Relaxed structures: amorphous Sb28Ge10Se42S20

A learned potential made each cell by melting and quenching, and DFT then relaxed it at 0 K.

A cell of the glass, with its volume free (10 Ge, 20 S, 28 Sb and 42 Se atoms), relaxed in r2SCAN+rVV10:
100
Lattice="14.5095 0 0 0 14.5095 0 0 0 14.5095" pbc="T T T"
Sb 12.769 1.125 0.086
Se 4.345 10.657 0.082
Sb 3.695 0.858 0.341
S 3.467 5.579 0.453
S 10.122 6.445 0.673
Sb 1.588 4.121 1.085
Se 5.761 13.973 1.344
Se 11.873 3.247 1.659
S 12.957 8.73 1.676
S 6.713 5.558 1.925
Se 1.929 13.09 1.897
Se 10.118 11.597 2.049
Ge 10.683 13.876 1.983
Sb 9.156 2.835 2.09
Se 13 14.291 2.286
Se 2.832 2.229 2.381
Sb 4.27 12.068 2.422
Sb 0.58 9.554 2.635
Sb 7.185 9.631 2.776
S 6.37 2.545 3.144
Se 4.876 8.485 3.176
S 9.384 0.666 3.318
Sb 5.009 4.645 3.52
Sb 11.676 9.876 3.468
Ge 7.956 5.829 3.756
Se 1.155 7.295 3.827
S 9.655 4.386 3.934
Se 8.896 7.981 3.927
Sb 13.587 5.745 4
S 7.201 11.718 4.167
Se 13.742 11.123 4.293
S 4.416 14.214 4.476
Se 0.839 0.435 5.015
Sb 6.166 1.344 5.24
Se 12.023 2.334 5.299
S 6.429 5.5 5.349
Se 2.877 10.757 5.282
Se 0.8 4.319 5.398
Ge 4.351 8.902 5.462
Se 12.053 6.751 5.867
Ge 2.97 0.553 5.98
Se 4.136 2.718 6.184
S 3.426 7.075 6.294
Se 9.884 10.133 6.266
Sb 5.909 11.869 6.27
Sb 14.229 2.214 6.598
Se 6.266 9.351 6.807
Sb 10.2 1.344 6.949
S 8.567 3.209 7.149
Se 8.649 6.924 7.667
Sb 13.199 5.287 7.781
Se 0.408 11.239 7.757
Se 11.571 12.93 7.858
Se 7.658 13.063 7.881
Sb 2.953 11.497 7.996
Ge 9.549 11.667 8.018
Se 3.204 14.181 8.117
Se 0.291 7.243 8.279
Sb 10.589 8.558 8.253
Sb 4.757 7.025 8.398
Sb 6.328 2.232 8.911
S 3.417 5.033 9.024
Se 11.31 2.01 9.191
Sb 8.945 4.807 9.162
S 3.097 8.684 9.261
S 6.493 4.593 9.494
Ge 1.495 5.86 9.734
S 9.438 10.253 9.726
Se 14.276 14.455 9.782
Se 0.467 3.739 9.945
S 11.855 5.828 9.871
Ge 0.22 12.106 9.956
Sb 11.768 14.085 10.169
Se 4.175 2.035 10.563
Se 2.364 11.846 10.828
Se 7.923 1.466 10.917
Se 12.857 10.972 10.9
Sb 12.67 3.992 11.307
Se 6.2 10.465 11.284
Se 8.919 7.191 11.41
S 5.277 7.001 11.555
Sb 3.491 8.753 11.66
Ge 5.854 1.283 12.022
Se 1.745 6.613 11.997
Se 5.046 13.553 12.032
Ge 6.973 8.401 12.101
Sb 3.638 4.542 12.677
Se 9.988 3.706 12.78
Se 1.685 2.869 13.301
S 14.223 13.488 13.306
Se 13.339 5.54 13.363
Sb 13.073 11.351 13.496
Sb 6.376 11.965 13.584
Sb 8.252 5.938 13.657
Sb 2.068 12.385 13.804
Se 0.818 10.085 13.89
Se 5.667 2.548 14.033
Se 10.402 0.112 14.232
S 7.307 8.326 14.273
Ge 11.338 4.778 14.351

A cell of the glass, with its volume free (10 Ge, 20 S, 28 Sb and 42 Se atoms), relaxed in r2SCAN+rVV10:
100
Lattice="14.349 0 0 0 14.349 0 0 0 14.349" pbc="T T T"
S 6.795 0.709 0.069
S 11.971 12.768 0.115
Se 1.033 11.354 0.538
Sb 7.824 12.336 0.458
S 9.825 5.595 0.808
Ge 7.605 5.596 0.916
Se 6.629 7.729 0.868
S 3.908 13.871 0.897
Se 3.525 5.381 1.121
Se 12.436 9.01 1.134
Sb 4.367 2.854 1.162
Sb 8.738 1.453 1.539
Sb 10.099 8.416 2.008
Ge 2.554 12.465 1.966
S 6.621 10.918 2.129
S 9.238 13.451 2.114
Se 11.651 2.021 2.315
S 2.291 2.393 2.498
Se 14.139 5.318 2.495
Ge 2.003 4.564 2.793
Se 6.904 4.789 3.063
Sb 5.432 6.976 3.059
Se 3.828 10.896 3.257
Se 0.833 8.637 3.392
S 1.426 13.59 3.485
Se 9.962 10.632 3.846
Se 5.296 0.187 3.86
Sb 10.605 3.652 4.102
Se 11.453 7.055 4.052
Ge 7.546 10.368 4.062
Sb 13.508 1.548 4.155
Se 7.42 8.056 4.569
Sb 13.623 11.684 4.576
Sb 0.114 6.52 4.801
Ge 2.285 9.858 4.756
S 9.373 1.675 5.009
Se 2.532 5.337 4.956
Sb 3.31 13.58 5.313
Se 12.479 13.826 5.495
S 12.521 3.285 5.611
Sb 10.446 8.759 5.673
Sb 6.937 13.808 5.723
S 6.669 11.321 5.849
S 3.745 8.659 5.926
Se 2.099 1.478 5.951
Se 1.238 11.312 6.349
Se 12.627 9.966 6.39
S 6.323 2.741 6.711
Ge 8.574 2.597 6.86
Se 9.509 4.792 7.047
Sb 7.076 5.705 7.579
Se 5.25 13.741 7.728
S 0.841 7.091 8.001
Se 10.128 12.531 8.026
Sb 2.65 8.784 8.134
Ge 1.786 1.504 8.291
Se 0.098 3.199 8.348
Se 8.088 7.972 8.462
Sb 2.143 4.847 8.577
Se 8.907 1.292 8.768
Se 4.476 6.968 8.86
Sb 6.065 1.633 8.959
Sb 11.095 10.353 9.013
Sb 12.966 14.008 9.019
S 3.455 2.448 9.413
Se 5.492 10.653 9.374
S 1.123 14.022 9.375
Ge 6.184 8.42 9.783
Sb 11.764 6.679 9.883
Sb 8.206 12.552 9.876
Se 7.288 4.5 9.954
Se 13.14 11.631 10.064
S 11.8 4.18 10.235
Se 9.111 10.295 10.767
Sb 1.475 7.709 11.062
Se 1.811 5.147 11.184
Se 2.156 11.214 11.239
Se 12.16 0.835 11.338
Ge 4.526 11.66 11.374
Se 5.139 13.877 11.388
Sb 13.676 3.228 11.614
Sb 5.456 5.409 11.593
Se 13.313 7.765 11.632
Se 10.084 7.174 11.772
Se 6.318 7.823 12.043
S 9.181 13.393 12.011
Sb 8.065 1.201 12.358
Sb 10.328 4.718 12.744
Sb 13.659 13.538 12.873
Sb 2.621 0.23 13.212
S 3.537 2.486 13.202
Ge 2.534 10.245 13.379
Sb 11.656 10.516 13.464
Se 4.868 10.681 13.529
Se 6.736 4.145 13.586
Se 1.938 7.995 13.63
Se 12.723 4.44 13.697
S 9.996 1.794 13.796
Se 9.219 10.093 14.248
Se 0.289 1.059 14.339

A cell of the glass, with its volume free (10 Ge, 20 S, 28 Sb and 42 Se atoms), relaxed in r2SCAN+rVV10:
100
Lattice="14.3763 0 0 0 14.3763 0 0 0 14.3763" pbc="T T T"
Se 1.827 4.335 0.017
Sb 6.062 12.958 0.195
Se 10.752 0.644 0.286
S 8.379 8.154 0.479
Se 8.478 12.024 0.735
Sb 11.806 7.163 0.869
Se 2.537 0.844 0.975
Sb 4.972 4.238 0.971
Se 5.313 9.713 1.012
S 13.862 13.037 0.975
Sb 12.98 0.915 1.506
Ge 7.6 9.966 1.551
Se 12.34 4.616 1.725
Se 2.163 11.056 1.776
Se 7.387 4.473 1.935
Ge 1.457 13.293 1.944
Se 13.742 8.328 2.071
Se 11.2 10.754 2.269
Sb 1.312 5.177 2.423
S 5.406 13.249 2.535
Se 3.87 5.828 2.751
Sb 4.471 11.061 3.063
Ge 2.453 1.496 3.25
Se 7.856 0.969 3.545
S 10.513 7.13 3.574
S 0.933 3.067 3.682
Se 11.932 0.036 3.788
Sb 9.634 12.106 3.813
Se 4.679 1.895 3.875
Se 7.766 10.145 3.903
Sb 12.088 9.049 4.003
Sb 10.237 1.986 4.126
S 1.575 13.998 4.085
S 6.624 7.257 4.186
Sb 6.445 4.811 4.331
Se 14.066 11.461 4.73
Se 1.881 8.013 5.075
S 8.702 4.827 5.403
Sb 8.802 7.307 5.364
Ge 7.662 0.584 5.861
S 12.1 3.851 5.93
Ge 1.036 9.982 6.04
S 6.893 12.825 5.97
Sb 4.238 8.819 6.111
Se 10.38 10.89 6.108
Ge 4.331 2.24 6.216
Sb 12.71 6.224 6.312
S 9.834 1.006 6.415
Se 3.435 4.376 6.635
Se 3.013 11.1 6.675
Ge 12.623 11.412 6.663
S 2.774 0.912 7.038
Sb 1.266 3.031 7.177
Se 6.46 2.042 7.281
Se 7.038 9.568 7.642
Se 13.708 9.502 7.682
Sb 10.395 3.787 7.753
Se 0.344 5.809 7.922
Se 12.775 13.296 8.062
Se 10.909 6.406 8.161
Se 3.873 7.487 8.341
Sb 6.311 12.057 8.272
Se 7.273 5.704 8.716
S 8.48 12.824 9.125
Se 12.256 2.553 9.195
S 10.541 9.793 9.336
Sb 6.144 7.948 9.553
Se 1.446 3.106 9.798
Sb 1.313 14.296 9.919
Se 2.358 11.881 9.958
Se 4.697 3.409 10.087
Sb 13.691 4.534 10.053
Sb 12.896 11.898 10.31
Se 8.493 2.302 10.412
Ge 9.431 11.316 10.482
Sb 1.881 8.614 10.558
Sb 6.919 4.387 10.972
Sb 11.672 8.188 11.039
S 5.562 14.199 11.064
S 2.106 6.299 11.368
S 10.849 12.711 11.45
S 13.881 13.787 11.536
S 9.5 7.201 11.692
Sb 7.854 0.191 11.81
S 7.865 10.469 11.858
Se 3.949 9.4 11.968
Se 2.29 0.713 12.199
Sb 11.338 1.664 12.22
Sb 4.587 1.831 12.154
Sb 2.351 11.454 12.531
Se 0.434 9.692 12.573
Se 10.415 4.057 12.669
Se 13.727 2.564 12.929
Ge 9.191 9 12.975
Se 13.353 6.53 13.177
Se 11.445 9.711 13.184
Se 5.185 6.095 13.496
Sb 2.682 6.8 13.708
Ge 12.48 4.382 13.76
Se 7.128 0.969 14.283

A cell of the glass, with its volume free (10 Ge, 20 S, 28 Sb and 42 Se atoms), relaxed in r2SCAN+rVV10:
100
Lattice="14.2638 0 0 0 14.2638 0 0 0 14.2638" pbc="T T T"
Sb 7.381 2.219 0.151
S 2.792 5.48 0.215
Se 3.305 8.72 0.382
Se 12.623 6 0.584
S 2.074 12.087 0.58
Sb 5.89 8.641 0.982
Ge 10.633 7.119 1.09
S 12.641 2.111 1.174
Se 12.753 12.308 1.366
Sb 3.465 3.285 1.527
Se 7.216 0.106 1.674
Sb 9.028 10.099 1.692
Se 5.935 11.163 1.724
Sb 11.261 0.148 1.944
Se 8.676 5.968 1.913
S 11.181 9.001 2.159
Sb 1.142 0.581 2.492
Se 3.769 0.537 2.692
Se 5.666 4.445 2.686
Se 0.517 9.354 2.707
Sb 2.685 10.782 2.676
Se 14.187 5.964 3.277
Sb 3.988 6.183 3.557
Se 5.466 8.302 3.578
Se 9.355 11.878 3.564
Se 9.128 2.544 3.698
Sb 13.395 11.353 3.741
S 1.545 2.574 3.936
Ge 9.167 4.87 3.928
Se 12.426 0.279 4.239
Se 1.381 12.528 4.28
Sb 13.707 3.73 4.485
S 10.943 5.634 5.036
Sb 8.147 10.144 5.069
S 7.582 5.733 5.417
Se 5.759 2.221 5.478
Sb 0.743 7.054 5.518
Sb 10.606 2.125 5.849
Se 3.482 9.375 5.941
Se 6.538 11.912 6.054
Se 4.258 5.915 6.157
Se 12.845 8.236 6.223
Ge 6.002 4.357 6.448
S 3.664 13.677 6.356
Se 9.254 14.259 6.496
Se 0.574 4.661 6.636
Sb 11.368 12.777 6.583
Se 10.115 10.229 6.861
Se 0.083 0.461 7.08
Sb 9.62 5.779 7.141
Ge 5.292 10.266 7.215
Ge 4.79 1.084 7.345
Se 9.058 3.374 7.696
S 6.836 8.657 7.677
Se 0.553 11.277 7.716
Ge 2.258 9.696 7.967
S 3.074 2.181 8.285
Sb 2.064 13.385 8.32
S 1.433 7.707 8.62
Ge 8.581 9.742 8.67
S 6.283 0.274 8.783
Se 6.128 4.339 8.843
Sb 13.254 8.232 8.922
Sb 3.475 4.554 8.989
Ge 13.063 0.364 9.06
Se 12.162 5.758 9.081
S 11.557 13.004 9.066
S 11.894 2.275 9.185
Se 4.078 10.642 9.238
Sb 13.789 3.759 9.587
Se 9.598 8.03 9.908
S 8.364 11.496 9.935
Se 0.467 0.307 10.712
Sb 5.373 1.348 10.85
Sb 6.318 7.185 11.009
S 3.849 7.204 11.198
Se 2.969 3.65 11.366
Se 1.693 10.546 11.539
S 3.909 13.836 11.532
S 13.796 7.495 11.605
Se 12.464 11.074 11.721
Sb 9.238 9.919 11.853
Se 7.71 0.821 12.225
Se 13.645 3.78 12.344
Se 6.604 9.483 12.291
Sb 11.646 5.802 12.419
Se 11.393 0.2 12.53
Ge 3.926 5.428 12.609
Sb 13.678 13.188 12.749
Se 6.302 5.358 12.889
Se 9.99 3.653 12.994
Sb 14.079 9.423 13.007
Sb 3.584 10.891 13.23
Ge 11.898 2.38 13.316
S 9.618 7.499 13.411
S 4.917 2.419 13.866
Sb 6.884 12.696 13.985
Se 1.67 1.472 14.103
Se 9.452 11.913 14.107
Sb 3.832 0.043 14.249

A cell of the glass, with its volume free (10 Ge, 20 S, 28 Sb and 42 Se atoms), relaxed in r2SCAN+rVV10:
100
Lattice="14.4075 0 0 0 14.4075 0 0 0 14.4075" pbc="T T T"
Sb 14.105 4.809 0.307
Sb 3.413 6.038 0.338
Sb 12.837 13.388 0.33
Ge 2.055 1.823 0.357
Se 10.084 8.501 0.368
Sb 4.629 9.95 0.575
Sb 3.752 13.432 0.672
S 1.398 14.206 1.111
S 13.759 11.256 1.299
Se 8.553 4.553 1.368
Se 1.904 7.73 1.562
Sb 6.164 3.482 1.73
Se 12.853 3.171 1.931
Se 7.781 0.521 2.055
Se 2.519 3.24 2.179
Se 5.104 5.876 2.297
Sb 10.07 1.847 2.482
Ge 9.476 8.906 2.592
S 7.412 8.038 2.791
Se 2.381 11.125 3.017
Se 9.718 11.257 2.96
Sb 12.948 8.27 3.093
Se 6.078 11.601 3.067
Se 11.584 14.213 3.269
Sb 14.364 12.098 3.513
Se 4.407 0.228 3.944
S 10.721 7.703 4.014
Sb 2.025 1.402 4.134
Sb 12.227 4.466 4.161
Ge 6.434 9.499 4.157
Ge 4.067 12.321 4.151
Se 6.577 3.075 4.28
Se 14.063 6.267 4.387
S 4.535 8.441 4.602
Se 13.353 10.138 4.855
Ge 8.95 11.655 5.182
Sb 4.677 4.527 5.285
S 7.564 13.387 5.313
Se 13.663 2.8 5.544
Sb 12.202 0.608 5.723
S 2.839 2.963 5.837
Se 9.956 1.84 6.053
Se 7.817 9.724 6.055
S 4.175 11.738 6.32
Ge 3.787 9.521 6.413
Se 1.166 14.072 6.526
Se 1.564 8.873 6.695
S 10.458 12.299 6.699
Se 10.338 5.673 7.107
Sb 8.824 14.128 7.286
Se 5.381 0.461 7.551
Se 6.059 4.196 7.646
S 2.533 5.49 7.814
S 13.425 11.96 8.134
Se 12.838 8.205 8.179
Sb 10.284 7.948 8.428
Se 4.827 8.839 8.404
Sb 1.049 1.298 8.522
Sb 1.447 11.969 8.492
Se 7.427 11.628 8.831
S 13.04 0.783 8.986
Sb 2.503 7.75 8.991
Ge 4.173 4.68 9.056
Sb 5.028 12.787 9.059
Ge 11.033 4.838 9.2
Se 13.355 4.522 9.537
Ge 13.185 10.205 9.466
Sb 6.193 1.889 9.56
S 10.151 2.934 9.898
Se 2.014 13.935 10.191
Se 3.828 2.697 10.33
Sb 7.207 6.492 10.396
S 10.242 6.512 10.508
Se 0.823 10.188 10.608
Se 4.528 6.333 10.705
Sb 12.435 2.344 10.76
Se 11.236 10.253 10.832
Se 10.036 13.949 10.776
S 5.966 14.043 11.1
Sb 7.915 12.42 11.23
Se 7.727 8.825 11.399
Sb 13.124 6.982 11.856
Ge 11.419 12.371 11.96
Se 1.259 6.474 12.296
S 13.449 13.15 12.287
S 7.033 5.359 12.529
Se 7.225 2.176 12.926
Sb 9.028 3.991 13.248
S 12.198 5.09 13.19
Se 0.529 2.787 13.266
Se 4.473 7.973 13.267
Se 3.495 11.599 13.276
Se 3.958 1.141 13.548
Sb 1.19 8.782 13.584
S 13.182 8.583 13.735
Sb 8.451 0.126 13.995
Sb 7.572 8.166 13.957
Se 10.63 12.027 14.16
Se 10.663 1.484 14.32
S 6.946 10.53 14.352

A cell of the glass, with its volume free (10 Ge, 20 S, 28 Sb and 42 Se atoms), relaxed in r2SCAN+rVV10:
100
Lattice="14.4433 0 0 0 14.4433 0 0 0 14.4433" pbc="T T T"
Se 7.489 6.505 0.181
S 4.773 3.055 0.299
Sb 2.73 4.406 0.353
Sb 12.829 11.102 0.712
Se 12.173 8.62 1.101
Se 4.935 9.844 1.117
Se 8.57 10.415 1.066
S 8.67 3.219 1.171
Se 3.815 6.622 1.175
Se 1.897 0.185 1.308
Ge 7.698 1.268 1.62
Se 13.601 2.984 1.793
Sb 9.062 7.905 1.775
Se 9.39 14.06 1.753
Ge 14.052 0.68 1.954
S 1.381 9.268 2.097
S 5.64 12.78 2.403
Sb 3.217 11.233 2.494
S 0.095 6.317 2.891
Sb 6.764 10.556 2.89
Se 10.911 5.431 2.966
S 6.989 7.397 3.218
Se 2.621 3.362 3.291
Sb 2.342 7.266 3.271
Se 6.156 1.724 3.423
Sb 8.662 4.13 3.458
Se 13.344 13.868 3.814
Sb 0.218 4.125 3.969
Ge 5.739 13.977 4.318
S 4.111 9.906 4.379
Se 9.776 2.03 4.534
S 9.687 9.053 4.557
Se 3.392 14.051 4.805
Sb 12.79 1.63 5.14
Sb 11.1 6.868 5.116
Se 5.193 5.543 5.218
Ge 7.963 7.818 5.175
S 7.251 13.112 5.62
Sb 3.577 3.536 5.75
Sb 13.425 9.445 5.936
S 8.996 6.062 6.166
Se 0.883 11.289 6.16
S 0.637 1.498 6.3
Ge 3.008 10.316 6.287
Se 12.221 4.588 6.624
Se 1.722 5.07 6.665
Se 11.999 11.49 6.692
Se 6.489 8.78 6.795
Sb 10.054 2.818 7.044
Ge 4.819 7.059 6.998
S 11.579 0.879 7.129
Se 2.673 8.111 7.088
Sb 3.076 13.901 7.402
S 5.077 0.75 7.942
Se 4.223 11.569 7.894
Sb 0.238 3.225 7.988
Se 13.833 7.91 7.976
Se 9.918 9.069 8.161
Sb 6.756 13.421 8.203
Se 8.594 0.819 8.679
Sb 11.797 6.16 8.782
Ge 11.408 10.755 8.888
Se 5.04 6.012 9.137
Se 2.432 2.522 9.391
Se 10.341 3.872 9.972
Sb 8.157 8.35 9.972
S 10.474 12.428 10.015
S 13.36 1.5 10.059
Sb 2.547 5.837 10.082
S 7.257 10.613 10.153
Sb 4.326 9.142 10.306
Se 13.251 10.269 10.285
Se 13.654 5.467 10.506
Ge 7.895 1.085 10.948
Ge 0.952 1.522 10.912
S 2.155 8.127 10.967
Se 6.307 13.834 11.186
Se 6.976 3.266 11.381
Sb 12.427 12.431 11.52
Sb 12.28 3.426 11.556
Se 1.673 13.831 11.706
Se 3.963 11.221 11.843
Se 9.688 8.526 12.079
Se 9.851 0.832 12.314
Sb 4.701 2.477 12.324
Se 3.87 5.042 12.299
Se 5.752 8.08 12.252
Sb 6.411 10.609 12.536
Sb 9.004 6.066 12.611
S 0.899 2.558 12.915
Sb 12.642 7.747 13.12
S 11.133 11.407 13.382
Se 0.39 10.773 13.499
Ge 0.83 0.408 13.668
Se 11.333 5.542 13.747
Se 0.439 6.575 13.84
Sb 8.534 13.489 13.757
Sb 1.971 8.656 14.043
S 6.598 0.529 14.268
Se 13.029 14.407 14.332
